Relaxed point defects in K2HgCd2Te4 (Ibam)

Each is one defect in a periodic cell, named by the atoms that it adds and removes. Nearby atoms may have rearranged, and its site needn't be the most stable one. Unless it was free, the lattice is the bulk crystal's, which may come from another functional.

One Cd vacancy (Cd15Hg8K16Te32), relaxed in r2SCAN:
71
Lattice="13.5231 0 0 -6.7616 12.5351 0 -13.5231 0 15.3359" pbc="T T T"
K 1.616 1.628 0.026
K 8.55 7.736 0.011
K 1.779 7.989 0.049
K 5.199 10.93 0.065
K -1.673 4.818 0.161
Te 1.526 4.963 1.759
Te -5.081 10.766 1.928
Te 4.876 1.637 1.968
Te 5.23 7.728 2.121
Te -1.485 8.038 2.105
Te 8.574 4.345 2.213
Te 2.045 11.092 2.203
Te -1.017 1.704 2.879
Cd 3.1 3.519 3.495
Hg 3.119 0.026 3.619
Cd 6.76 2.597 3.832
Hg -0.002 6.009 3.832
Hg 6.76 5.978 3.832
Cd -3.442 9.038 3.8
Cd -6.763 9.57 3.832
Cd -0.002 9.852 3.832
Cd 3.439 9.038 3.864
Hg -3.123 0.026 4.045
Cd -3.103 3.519 4.169
Te 1.014 1.704 4.786
Te 4.946 4.345 5.451
Te -5.233 7.728 5.543
Te -2.048 11.092 5.461
Te 1.482 8.038 5.559
Te -4.879 1.637 5.696
Te -8.445 10.766 5.737
Te -1.529 4.963 5.906
K 1.67 4.818 7.504
K -1.619 1.628 7.639
K -1.782 7.989 7.615
K -5.202 10.93 7.599
K -8.553 7.736 7.653
K -11.715 10.985 7.709
K 5.424 1.501 7.781
K -4.804 4.762 7.799
Te 1.752 1.662 9.519
Te -8.231 4.666 9.617
Te -11.965 7.92 9.723
Te -5.198 7.926 9.743
Te -1.774 10.899 9.667
Te -8.611 10.998 9.821
Te -4.855 1.65 9.867
Te -1.627 4.595 9.879
Hg 3.339 0.034 11.3
Cd -10.15 3.472 11.269
Cd -0.002 2.748 11.5
Cd -6.763 2.864 11.5
Hg -13.525 6.301 11.5
Hg -6.763 6.266 11.5
Cd -10.166 9.111 11.505
Cd -3.361 9.111 11.495
Cd -13.525 9.745 11.5
Cd -6.763 9.736 11.5
Hg -3.342 0.034 11.7
Cd -3.376 3.472 11.731
Te -8.671 1.65 13.133
Te -11.9 4.595 13.122
Te -4.915 10.998 13.179
Te -15.084 7.92 13.277
Te -8.328 7.926 13.257
Te -11.752 10.899 13.333
Te -5.295 4.666 13.384
Te -1.755 1.662 13.481
K -5.427 1.501 15.22
K -8.722 4.762 15.201
K -15.335 10.985 15.291
